Relaxed structures: Ti(0001) on La2O3(0001) (A-type sesquioxide structure)

The metal film is strained to fit the substrate, and the learned potential PET-MAD placed it. DFT then relaxed the substrate's upper half and the film's two nearest planes, with the rest of the film rigid.

The substrate's slab alone (16 La and 24 O atoms), relaxed in r2SCAN+rVV10:
40
Lattice="7.8573 0 0 -3.9287 6.8046 0 0 0 30.3984" pbc="T T F"
O 0.005 2.272 5.5
O 3.934 2.272 5.5
O -1.959 5.675 5.5
O 1.97 5.675 5.5
La 1.982 1.147 6.103
La 5.91 1.147 6.103
La 0.017 4.549 6.103
La 3.946 4.549 6.103
O 1.945 3.388 7.606
O 5.874 3.388 7.606
O -0.019 6.79 7.606
O 3.91 6.79 7.606
La 0.004 2.271 9.084
La 3.933 2.271 9.084
La -1.96 5.673 9.084
La 1.968 5.673 9.084
O 1.964 1.134 9.743
O 5.893 1.134 9.743
O 0 4.536 9.743
O 3.929 4.536 9.743
O 0 2.268 11.527
O 3.929 2.268 11.527
O -1.964 5.671 11.527
O 1.964 5.671 11.527
La 1.965 1.132 12.184
La 5.894 1.132 12.184
La 0.001 4.534 12.184
La 3.929 4.534 12.184
O 3.924 0.007 13.665
O 7.852 0.007 13.665
O 1.959 3.409 13.665
O 5.888 3.409 13.665
La -0.002 2.256 15.169
La 3.927 2.256 15.169
La -1.966 5.658 15.169
La 1.963 5.658 15.169
O 1.961 1.128 15.774
O 5.89 1.128 15.774
O -0.003 4.53 15.774
O 3.925 4.53 15.774

The strained film alone (28 Ti atoms), relaxed in r2SCAN+rVV10:
28
Lattice="7.8573 0 0 -3.9287 6.8046 0 0 0 30.3984" pbc="T T F"
Ti 5.531 0.841 18.132
Ti 0.48 1.813 18.132
Ti 3.286 2.785 18.132
Ti -1.765 3.757 18.132
Ti 1.041 4.729 18.132
Ti 3.847 5.702 18.132
Ti -1.204 6.674 18.132
Ti 1.041 0.193 20.268
Ti 3.847 1.165 20.268
Ti -1.204 2.137 20.268
Ti 1.602 3.109 20.268
Ti 4.409 4.081 20.268
Ti -0.643 5.053 20.268
Ti 2.164 6.025 20.268
Ti 5.533 0.84 22.653
Ti 0.482 1.812 22.653
Ti 3.288 2.784 22.653
Ti -1.763 3.756 22.653
Ti 1.043 4.728 22.653
Ti 3.849 5.7 22.653
Ti -1.202 6.672 22.653
Ti 1.043 0.191 24.966
Ti 3.849 1.164 24.966
Ti -1.202 2.136 24.966
Ti 1.604 3.108 24.966
Ti 4.41 4.08 24.966
Ti -0.641 5.052 24.966
Ti 2.165 6.024 24.966
